Relaxed structures: amorphous Si50Al34Y16 oxide

A learned potential made each cell by melting and quenching, and DFT then relaxed it at 0 K.

A cell of the glass, with its volume free (Al12O63Si18Y6), relaxed in r2SCAN+rVV10:
99
Lattice="10.9921 0 0 0 10.9921 0 0 0 10.9921" pbc="T T T"
O 9.363 2.44 0.145
O 4.361 2.603 0.139
O 10.395 4.91 0.127
Y 6.905 9.928 0.124
O 4.896 10.962 0.337
Si 1.213 10.294 0.519
Si 10.143 6.427 0.597
Si 7.869 2.496 0.801
O 7.308 3.96 0.758
Al 7.254 5.639 0.926
Al 4.883 7.212 1.059
O 10.87 9.848 1.268
Al 1.922 6.69 1.353
O 8.815 6.374 1.601
O 5.933 8.696 1.633
O 0.211 6.966 1.709
O 3.321 7.655 1.668
O 8.29 10.385 1.794
O 2.209 10.713 1.814
O 2.398 4.999 1.872
O 6.059 6.266 2.011
O 7.869 1.963 2.322
Y 4.474 10.132 2.378
Al 9.867 10.094 2.708
Si 7.664 0.478 2.928
O 6.144 0.139 3.249
Al 9.716 6.661 3.223
Si 2.897 4.863 3.431
Si 1.749 10.419 3.366
O 4.314 4.15 3.549
O 9.686 8.491 3.614
Y 6.553 7.702 3.745
O 0.276 10.913 3.675
O 10.889 5.571 3.783
O 1.968 8.878 3.778
O 8.868 0.212 3.979
O 2.851 6.372 4.022
O 4.558 8.497 3.996
O 3.004 0.256 4.052
O 8.212 6.026 4.079
O 1.861 4.001 4.39
O 10.287 3.07 4.493
Si 3.126 7.9 4.455
Si 0.238 4.333 4.691
Al 5.039 3.638 5.031
O 6.772 3.807 5.071
Y 10.385 1.189 5.347
Si 7.605 5.172 5.332
Si 9.284 8.625 5.303
O 7.707 8.703 5.252
Si 3.044 1.022 5.502
O 4.07 2.273 5.639
O 6.326 6.243 5.713
O 1.572 1.62 5.78
O 10.096 7.376 5.869
O 3.071 7.957 6.04
O 9.905 9.971 6.084
O 0.356 4.717 6.298
O 4.309 4.755 6.315
O 8.62 5.056 6.592
O 3.58 10.902 6.586
Y 2.336 3.679 6.861
Si 5.351 5.833 6.979
Al 10.173 6.043 7.002
Al 2.847 9.131 7.243
O 1.256 9.713 7.196
Si 10.759 10.091 7.504
O 10.725 0.72 7.819
O 4.94 7.074 7.909
O 6.227 5.051 8.144
Al 3.768 0.624 8.236
O 8.833 6.829 8.203
O 0.363 6.366 8.277
O 2.482 1.83 8.355
O 2.625 4.976 8.64
Al 7.911 5.343 8.602
O 10.084 9.198 8.621
O 2.579 7.743 8.722
O 3.559 9.922 8.772
O 5.184 1.193 9
Al 0.867 1.45 9.035
Si 1.748 6.32 9.008
O 8.956 4.079 9.092
Si 9.061 8.095 9.208
Al 5.525 6.519 9.499
O 7.702 8.85 9.548
O 0.4 3.05 9.557
Si 3.311 8.725 9.848
Si 10.012 3.616 10.191
O 7.167 6.199 10.197
O 1.094 0.439 10.412
O 4.759 8.164 10.352
O 9.869 7.535 10.495
Si 5.253 1.405 10.604
O 1.748 6.239 10.637
Y 3.104 4.241 10.785
O 4.599 5.77 10.814
O 6.898 1.444 10.944
O 2.116 9.094 10.857
